Relaxed structures from a DFT study of Sb substituting for Si at the (110) twin boundary in MnP-type NiSi

They can include metastable forms and reference structures, such as a clean host or a free molecule. Learned potentials proposed many of the starting structures, and made any amorphous part.

A slab (Ni72SbSi71), relaxed in r2SCAN with the first 24 atoms held:
144
Lattice="5.5689 6.1081 0 -5.5689 6.1081 0 0 0 37.12" pbc="T T F"
Si -1.821 2.359 17.306
Si -1.821 8.467 17.306
Ni 0.339 1.717 17.931
Ni -2.386 4.613 17.909
Ni 3.183 4.613 17.909
Ni 0.339 7.825 17.931
Si 1.032 3.9 18.268
Si 1.032 10.008 18.268
Si -3.737 6.305 18.835
Si 1.832 6.305 18.835
Ni -0.304 5.476 19.248
Ni -3.089 8.527 19.225
Ni 2.48 8.527 19.225
Ni -0.304 11.584 19.248
Si -0.96 3.261 19.644
Si -0.96 9.369 19.644
Si -1.754 6.962 20.218
Si 3.815 6.962 20.218
Ni -2.452 4.786 20.535
Ni 3.117 4.786 20.535
Ni 0.395 1.574 20.56
Ni 0.395 7.682 20.56
Si -4.607 5.432 21.175
Si 0.962 5.431 21.175
Sb 3.88 5.782 5.912
Si -1.668 5.721 6.514
Ni 0.31 0.709 6.933
Ni -2.476 3.636 6.939
Ni 3.118 3.584 6.921
Ni 0.303 6.745 6.891
Si 1.007 2.806 7.091
Si 0.954 8.895 7.067
Si -3.856 5.224 7.544
Si 1.772 5.202 7.615
Ni -3.066 7.358 8.033
Ni 2.47 7.366 8.001
Ni -0.33 4.445 8.067
Ni -0.358 10.583 8.06
Si -0.945 6.741 8.693
Si 4.569 6.706 8.661
Si -1.85 2.962 8.965
Si -1.856 9.098 8.984
Ni 0.36 2.275 9.427
Ni 0.363 8.423 9.445
Ni -2.442 5.241 9.469
Ni 3.112 5.252 9.546
Si 0.926 4.514 9.989
Si 0.942 10.646 9.958
Si -3.677 6.987 10.335
Si 1.871 7.002 10.327
Ni 2.453 3.119 10.923
Ni -0.332 6.235 10.875
Ni 5.241 6.232 10.864
Ni 2.454 9.235 10.904
Si -0.918 2.387 11.355
Si -0.923 8.493 11.371
Si -1.856 4.835 11.76
Si 3.722 4.827 11.792
Ni 0.352 10.204 12.24
Ni 0.348 4.094 12.254
Ni -2.435 7.088 12.315
Ni 3.134 7.083 12.289
Si -4.627 6.361 12.767
Si 0.943 6.364 12.772
Si 1.861 2.693 13.177
Si 1.868 8.798 13.166
Ni -0.326 1.968 13.651
Ni -3.113 4.955 13.696
Ni 2.454 4.959 13.709
Ni -0.324 8.08 13.663
Si -0.92 4.229 14.151
Si -0.918 10.338 14.15
Si -1.832 6.655 14.597
Si 3.735 6.661 14.586
Ni -5.214 5.936 15.039
Ni 0.354 5.936 15.041
Ni -2.427 2.811 15.074
Ni -2.429 8.916 15.076
Si 0.94 2.054 15.602
Si 0.946 8.164 15.605
Si -3.675 4.532 15.965
Si 1.891 4.529 15.968
Ni -0.318 3.79 16.382
Ni -0.316 9.897 16.377
Ni -3.122 6.759 16.514
Ni 2.451 6.757 16.51
Si -0.887 6.077 17
Si 4.684 6.076 17
Si 1.898 3.034 21.468
Si 1.897 9.143 21.468
Ni -0.342 3.723 21.957
Ni -0.342 9.832 21.956
Ni -3.105 6.861 22.112
Ni 2.463 6.86 22.112
Si -0.891 1.495 22.507
Si -0.891 7.603 22.507
Si -1.838 5.129 22.864
Si 3.731 5.129 22.865
Ni -2.436 2.901 23.431
Ni -5.216 5.883 23.408
Ni 0.353 5.883 23.408
Ni -2.435 9.009 23.432
Si 0.954 3.628 23.864
Si 0.953 9.736 23.864
Si -3.718 7.315 24.342
Si 1.851 7.315 24.342
Ni -0.333 1.935 24.759
Ni -3.113 5.061 24.792
Ni 2.456 5.061 24.793
Ni -0.332 8.043 24.759
Si -0.926 5.798 25.324
Si 4.643 5.798 25.324
Si -1.86 3.339 25.686
Si -1.86 9.447 25.686
Ni 0.35 4.075 26.118
Ni 0.35 10.184 26.117
Ni -2.436 7.198 26.232
Ni 3.133 7.199 26.233
Si 0.909 1.816 26.722
Si 0.909 7.924 26.722
Si -3.726 5.486 27.083
Si 1.842 5.486 27.082
Ni 2.44 3.237 27.6
Ni -0.316 6.19 27.612
Ni 5.253 6.19 27.613
Ni 2.44 9.346 27.601
Si -0.97 3.974 27.995
Si -0.97 10.082 27.995
Si -1.796 7.626 28.521
Si 3.774 7.627 28.522
Ni 0.312 2.348 28.912
Ni -2.43 5.444 28.914
Ni 3.139 5.444 28.912
Ni 0.311 8.455 28.912
Si -4.501 6.295 29.513
Si 1.068 6.295 29.512
Si 1.751 3.904 29.876
Si 1.749 10.012 29.877
Ni -0.296 4.685 30.01
Ni -0.298 10.793 30.009
Ni -3.199 7.904 30.162
Ni 2.37 7.904 30.162
Si -1.511 3.046 30.623
Si -1.51 9.152 30.624

A slab (Ni72SbSi71), relaxed in r2SCAN with the first 24 atoms held:
144
Lattice="5.5689 6.1081 0 -5.5689 6.1081 0 0 0 37.12" pbc="T T F"
Si -1.821 2.359 17.306
Si -1.821 8.467 17.306
Ni 0.339 1.717 17.931
Ni -2.386 4.613 17.909
Ni 3.183 4.613 17.909
Ni 0.339 7.825 17.931
Si 1.032 3.9 18.268
Si 1.032 10.008 18.268
Si -3.737 6.305 18.835
Si 1.832 6.305 18.835
Ni -0.304 5.476 19.248
Ni -3.089 8.527 19.225
Ni 2.48 8.527 19.225
Ni -0.304 11.584 19.248
Si -0.96 3.261 19.644
Si -0.96 9.369 19.644
Si -1.754 6.962 20.218
Si 3.815 6.962 20.218
Ni -2.452 4.786 20.535
Ni 3.117 4.786 20.535
Ni 0.395 1.574 20.56
Ni 0.395 7.682 20.56
Si -4.607 5.432 21.175
Si 0.962 5.431 21.175
Si -1.677 5.715 6.49
Si 3.891 5.715 6.491
Ni 0.268 0.666 6.888
Ni -2.465 3.628 6.942
Ni 3.104 3.628 6.943
Ni 0.268 6.774 6.889
Si 0.973 2.784 7.089
Si 0.973 8.892 7.089
Si -3.853 5.219 7.543
Si 1.715 5.219 7.543
Ni -3.096 7.356 8.021
Ni 2.473 7.356 8.021
Ni -0.346 4.449 8.071
Ni -0.346 10.557 8.071
Si -0.966 6.74 8.692
Si 4.603 6.74 8.692
Si -1.859 2.969 8.978
Si -1.859 9.077 8.978
Ni 0.362 2.301 9.464
Ni -2.451 5.244 9.476
Ni 3.118 5.244 9.476
Ni 0.362 8.409 9.464
Si 0.936 4.536 9.973
Si 0.936 10.644 9.973
Si -3.68 6.993 10.336
Si 1.889 6.993 10.336
Ni 2.451 3.13 10.918
Ni -0.331 6.241 10.872
Ni 5.237 6.241 10.872
Ni 2.451 9.238 10.918
Si -0.926 2.394 11.379
Si -0.926 8.502 11.379
Si -1.856 4.844 11.763
Si 3.713 4.844 11.763
Ni 0.349 4.104 12.251
Ni -2.437 7.094 12.316
Ni 3.132 7.094 12.316
Ni 0.349 10.212 12.25
Si -4.626 6.369 12.77
Si 0.942 6.369 12.77
Si 1.857 2.697 13.177
Si 1.857 8.805 13.176
Ni -0.328 1.974 13.664
Ni -3.115 4.958 13.698
Ni 2.454 4.958 13.698
Ni -0.328 8.082 13.665
Si -0.923 4.232 14.151
Si -0.923 10.34 14.151
Si -1.835 6.657 14.596
Si 3.734 6.657 14.597
Ni -5.215 5.936 15.037
Ni 0.354 5.936 15.037
Ni -2.43 2.81 15.075
Ni -2.43 8.919 15.075
Si 0.942 2.056 15.608
Si 0.942 8.164 15.608
Si -3.677 4.532 15.966
Si 1.892 4.532 15.966
Ni -0.319 3.791 16.38
Ni -0.319 9.899 16.38
Ni -3.121 6.759 16.513
Ni 2.448 6.759 16.514
Si -0.886 6.076 17
Si 4.683 6.076 16.999
Si 1.896 3.038 21.475
Si 1.893 9.147 21.465
Ni -0.338 3.725 21.965
Ni -0.343 9.836 21.96
Ni -3.107 6.864 22.108
Ni 2.462 6.864 22.103
Si -0.893 1.495 22.501
Si -0.899 7.609 22.506
Si -1.837 5.135 22.864
Si 3.724 5.132 22.869
Ni -2.431 2.91 23.424
Ni -5.215 5.88 23.402
Ni 0.351 5.889 23.405
Ni -2.435 9.021 23.439
Si 0.963 3.644 23.882
Si 0.959 9.745 23.866
Si -3.733 7.326 24.328
Si 1.843 7.326 24.316
Ni -0.33 1.945 24.746
Ni -0.341 8.063 24.749
Ni -3.104 5.067 24.797
Ni 2.46 5.077 24.814
Si -0.912 5.816 25.331
Si 4.647 5.802 25.308
Si -1.822 3.362 25.664
Si -1.869 9.469 25.722
Ni 0.343 10.205 26.123
Ni 0.375 4.106 26.157
Ni -2.452 7.215 26.195
Ni 3.147 7.21 26.179
Si 0.886 1.832 26.733
Si 0.941 7.917 26.67
Si -3.724 5.512 27.081
Si 1.895 5.513 27.178
Ni 2.452 9.37 27.533
Ni -0.274 6.196 27.559
Ni 5.24 6.205 27.617
Ni 2.399 3.249 27.653
Si -0.961 3.952 28.012
Si -0.917 10.108 28.079
Si -1.739 7.731 28.34
Si 3.604 7.523 28.464
Ni 0.4 8.417 28.823
Ni -2.355 5.533 28.885
Ni 0.201 2.225 29.011
Ni 3.129 5.311 29.076
Si -4.473 6.227 29.525
Si 1.506 3.91 29.881
Si 2.033 9.852 29.878
Ni 2.142 7.486 30.131
Ni -3.054 7.877 30.099
Ni -0.075 10.6 30.114
Ni -0.675 4.263 30.212
Sb -0.562 6.732 30.619
Si -1.545 2.304 30.759
Si -1.902 9.68 30.789
